Relaxed structures: F-43m CdS(110) on Aea2 Si2CN4(100)

4 cells of CdS(110) on 3 of Si2CN4(100), with [1-12] along [011]; the film is strained by +2.9% and +1.0% in the plane and −2.0% along its normal. The learned potential PET-MAD placed the film on the substrate, for up to three pairs of terminations. DFT then relaxed up to 6 Å on each side of the interface, with the rest of the substrate held and the rest of the film rigid, and the same atoms of each slab alone.

The interface (21 C, 44 Cd, 84 N, 44 S and 42 Si atoms), relaxed in r2SCAN+rVV10:
235
Lattice="-2.4176 6.9684 0 -12.0878 -6.9684 0 0 0 53.76" pbc="T T F"
N -12.821 -4.288 6.985
N -7.986 -4.288 6.985
N -5.568 2.68 6.985
C -12.375 -0.365 7.441
C -7.54 -0.365 7.441
C -2.705 -0.365 7.441
N -12.619 0.836 7.41
N -7.784 0.836 7.41
N -2.949 0.836 7.41
Si -9.476 -4.636 7.479
N -12.24 -1.544 7.472
N -7.405 -1.544 7.472
Si -7.058 2.332 7.479
Si -2.223 2.332 7.479
N -4.987 5.425 7.472
Si -12.109 -3.179 8.001
Si -7.274 -3.179 8.001
Si -4.857 3.79 8.001
N -10.425 -3.472 8.277
N -8.007 3.497 8.277
N -3.172 3.497 8.277
N -12.825 -3.228 9.617
N -7.99 -3.228 9.617
N -5.573 3.741 9.617
Si -9.669 -2.867 9.736
Si -7.252 4.102 9.736
Si -2.417 4.102 9.736
N -9.941 -1.205 9.919
N -5.106 -1.205 9.919
N -2.688 5.763 9.919
C -9.887 -0.038 10.218
C -5.052 -0.038 10.218
C -0.217 -0.038 10.218
N -12.316 -5.837 10.504
N -9.898 1.131 10.504
N -5.063 1.131 10.504
Si -12.084 -4.181 10.844
Si -9.666 2.788 10.844
Si -4.831 2.788 10.844
N -10.416 -3.779 11.003
N -7.999 3.19 11.003
N -3.163 3.19 11.003
N -12.825 -3.801 12.355
N -7.989 -3.801 12.355
N -5.572 3.167 12.355
Si -9.665 -4.153 12.509
Si -7.247 2.816 12.509
Si -2.412 2.816 12.509
N -12.362 1.196 12.893
N -7.527 1.196 12.893
N -2.692 1.196 12.893
C -12.33 0 13.035
C -7.495 0 13.035
C -2.66 0 13.035
N -12.362 -1.196 13.176
N -7.527 -1.196 13.176
N -2.692 -1.196 13.176
Si -12.082 -2.816 13.56
Si -7.247 -2.816 13.56
Si -4.83 4.153 13.56
N -10.407 -3.167 13.715
N -5.572 -3.167 13.715
N -3.154 3.801 13.715
N -12.825 -3.167 15.078
N -7.989 -3.167 15.078
N -5.572 3.801 15.078
Si -9.665 -2.816 15.232
Si -7.247 4.153 15.232
Si -2.412 4.153 15.232
N -9.944 -1.196 15.617
N -5.109 -1.196 15.617
N -2.692 5.772 15.617
C -9.913 0 15.758
C -5.077 0 15.758
C -0.242 0 15.758
N -12.362 -5.772 15.899
N -9.944 1.196 15.899
N -5.109 1.196 15.899
Si -12.082 -4.153 16.284
Si -7.247 -4.153 16.284
Si -4.83 2.816 16.284
N -10.407 -3.801 16.438
N -7.989 3.167 16.438
N -3.154 3.167 16.438
N -12.825 -3.801 17.801
N -7.989 -3.801 17.801
N -5.572 3.167 17.801
Si -9.665 -4.153 17.956
Si -7.247 2.816 17.956
Si -2.412 2.816 17.956
N -12.362 1.196 18.34
N -7.527 1.196 18.34
N -2.692 1.196 18.34
C -12.33 0 18.481
C -7.495 0 18.481
C -2.66 0 18.481
N -12.362 -1.196 18.623
N -7.527 -1.196 18.623
N -2.692 -1.196 18.623
Si -12.082 -2.816 19.007
Si -7.247 -2.816 19.007
Si -4.83 4.153 19.007
N -10.407 -3.167 19.162
N -5.572 -3.167 19.162
N -3.154 3.801 19.162
N -12.835 -3.277 20.462
N -7.999 -3.16 20.55
N -5.557 3.825 20.55
N -11.967 -5.967 20.707
Si -9.664 -2.773 20.683
Si -2.424 4.002 20.698
Si -7.236 4.166 20.693
N -5.124 -1.184 21.041
C -2.463 6.79 20.952
N -9.978 -1.173 21.082
C -9.865 0.03 21.132
C -5.159 0.011 21.168
N -9.831 1.227 21.171
N -2.644 5.628 21.174
N -5.272 1.204 21.271
Si -12.052 -4.46 21.415
Si -9.613 2.817 21.737
Si -4.864 2.775 21.755
N -3.16 2.958 21.813
N -10.513 -3.713 21.944
N -7.955 3.199 21.922
N -12.779 -4.302 22.942
N -2.449 0.58 23.059
Si -2.345 2.31 23.228
N -7.984 -3.954 23.27
N -12.179 0.857 23.264
N -5.519 3.108 23.343
Si -9.608 -4.426 23.388
C -12.173 -0.334 23.383
Si -7.21 2.718 23.444
Si -11.689 -3.106 23.466
N -12.225 -1.54 23.468
N -7.433 1 23.475
C -2.185 -0.458 23.614
C -7.386 -0.172 23.742
N -7.419 -1.363 23.983
N -4.304 5.494 24.219
N -10.563 -3.657 24.542
Si -7.181 -2.969 24.503
Si -4.349 3.759 24.527
N -2.918 2.949 24.626
N -8.028 3.457 24.719
S -13.664 0.121 26.261
S -8.303 -3.133 26.393
Cd -11.2 -4.368 26.471
S -6.328 0.564 26.523
Cd -1.462 -0.641 26.592
Cd -7.234 2.902 26.662
S -4.847 3.957 26.659
Cd -8.346 -0.701 26.932
Cd -2.945 2.907 28.032
S -12.56 -3.258 28.253
Cd -12.56 -0.684 28.341
S -10.135 0.225 28.418
S -2.833 0.408 28.422
Cd -5.223 -0.436 28.5
Cd -7.592 -4.223 28.647
S -5.417 -2.979 28.811
S -3.959 3.807 30.339
Cd -11.444 -4.136 30.402
S -13.732 0.278 30.409
S -9.04 -3.207 30.45
Cd -8.884 -0.646 30.503
Cd -1.63 -0.604 30.457
S -6.551 0.381 30.53
Cd -6.322 2.921 30.524
Cd -7.697 -4.083 32.474
S -12.561 -3.166 32.472
Cd -12.532 -0.598 32.474
Cd -5.279 -0.598 32.474
S -10.144 0.318 32.472
S -2.891 0.318 32.472
Cd -2.861 2.886 32.474
S -7.726 3.802 32.472
Cd -11.323 -4.083 34.505
S -8.935 -3.166 34.504
Cd -8.905 -0.598 34.505
Cd -1.653 -0.598 34.505
S -13.77 0.318 34.504
S -6.518 0.318 34.504
Cd -6.488 2.886 34.505
S -4.1 3.802 34.504
Cd -7.697 -4.083 36.537
S -12.561 -3.166 36.535
Cd -12.532 -0.598 36.537
Cd -5.279 -0.598 36.537
S -10.144 0.318 36.535
S -2.891 0.318 36.535
Cd -2.861 2.886 36.537
S -7.726 3.802 36.535
Cd -11.323 -4.083 38.568
S -8.935 -3.166 38.567
Cd -8.905 -0.598 38.568
Cd -1.653 -0.598 38.568
S -13.77 0.318 38.567
S -6.518 0.318 38.567
Cd -6.488 2.886 38.568
S -4.1 3.802 38.567
Cd -7.697 -4.083 40.6
S -12.561 -3.166 40.598
Cd -12.532 -0.598 40.6
Cd -5.279 -0.598 40.6
S -10.144 0.318 40.598
S -2.891 0.318 40.598
Cd -2.861 2.886 40.6
S -7.726 3.802 40.598
Cd -11.291 -4.109 42.572
Cd -8.874 -0.625 42.572
Cd -1.621 -0.625 42.572
Cd -6.456 2.859 42.572
S -8.904 -3.189 42.656
S -13.74 0.295 42.656
S -6.487 0.295 42.656
S -4.069 3.779 42.656
S -12.538 -3.186 44.615
S -10.12 0.298 44.615
S -2.868 0.298 44.615
S -7.703 3.782 44.615
Cd -7.662 -4.109 44.75
Cd -12.498 -0.625 44.75
Cd -5.245 -0.625 44.75
Cd -2.827 2.859 44.75
Cd -10.967 -4.364 46.173
Cd -8.549 -0.879 46.173
Cd -6.131 2.605 46.173
Cd -3.714 6.089 46.173
S -8.848 -3.249 46.789
S -13.683 0.235 46.789
S -6.43 0.235 46.789
S -4.013 3.719 46.789

The strained slab of F-43m CdS(110) alone (44 Cd and 44 S atoms), relaxed in r2SCAN+rVV10:
88
Lattice="-2.4176 6.9684 0 -12.0878 -6.9684 0 0 0 33.6" pbc="T T F"
S -8.858 -3.248 6.55
S -13.694 0.235 6.549
S -6.44 0.237 6.55
S -4.023 3.721 6.549
Cd -10.975 -4.364 7.169
Cd -8.557 -0.88 7.168
Cd -6.14 2.605 7.168
Cd -3.723 6.089 7.167
Cd -7.664 -4.11 8.585
Cd -12.499 -0.625 8.585
Cd -5.247 -0.625 8.585
Cd -2.83 2.858 8.585
S -12.543 -3.184 8.726
S -10.125 0.3 8.726
S -2.873 0.299 8.724
S -7.708 3.784 8.725
S -8.908 -3.188 10.681
S -13.742 0.297 10.681
S -6.49 0.297 10.682
S -4.072 3.782 10.682
Cd -11.29 -4.111 10.765
Cd -8.873 -0.627 10.765
Cd -1.62 -0.626 10.764
Cd -6.455 2.858 10.764
Cd -7.7 -4.08 12.736
S -12.564 -3.164 12.735
Cd -12.535 -0.596 12.736
Cd -5.282 -0.596 12.736
S -10.147 0.32 12.735
S -2.894 0.32 12.735
Cd -2.865 2.888 12.736
S -7.729 3.804 12.735
Cd -11.326 -4.08 14.768
S -8.938 -3.164 14.766
Cd -8.908 -0.596 14.768
Cd -1.656 -0.596 14.768
S -13.773 0.32 14.766
S -6.521 0.32 14.766
Cd -6.491 2.888 14.768
S -4.103 3.804 14.766
Cd -7.7 -4.08 16.799
S -12.564 -3.164 16.798
Cd -12.535 -0.596 16.799
Cd -5.282 -0.596 16.799
S -10.147 0.32 16.798
S -2.894 0.32 16.798
Cd -2.865 2.888 16.799
S -7.729 3.804 16.798
Cd -11.326 -4.08 18.831
S -8.938 -3.164 18.829
Cd -8.908 -0.596 18.831
Cd -1.656 -0.596 18.831
S -13.773 0.32 18.829
S -6.521 0.32 18.829
Cd -6.491 2.888 18.831
S -4.103 3.804 18.829
Cd -7.7 -4.08 20.862
S -12.564 -3.164 20.861
Cd -12.535 -0.596 20.862
Cd -5.282 -0.596 20.862
S -10.147 0.32 20.861
S -2.894 0.32 20.861
Cd -2.865 2.888 20.862
S -7.729 3.804 20.861
Cd -11.294 -4.107 22.835
Cd -8.877 -0.623 22.835
Cd -1.624 -0.623 22.835
Cd -6.459 2.861 22.835
S -8.907 -3.187 22.919
S -13.742 0.297 22.919
S -6.49 0.297 22.919
S -4.072 3.781 22.919
S -12.541 -3.184 24.878
S -10.123 0.3 24.878
S -2.871 0.3 24.878
S -7.706 3.784 24.878
Cd -7.665 -4.107 25.013
Cd -12.501 -0.623 25.013
Cd -5.248 -0.623 25.013
Cd -2.83 2.861 25.013
Cd -10.97 -4.362 26.435
Cd -8.552 -0.877 26.435
Cd -6.134 2.607 26.435
Cd -3.717 6.091 26.435
S -8.851 -3.247 27.051
S -13.686 0.237 27.051
S -6.433 0.237 27.051
S -4.016 3.721 27.051
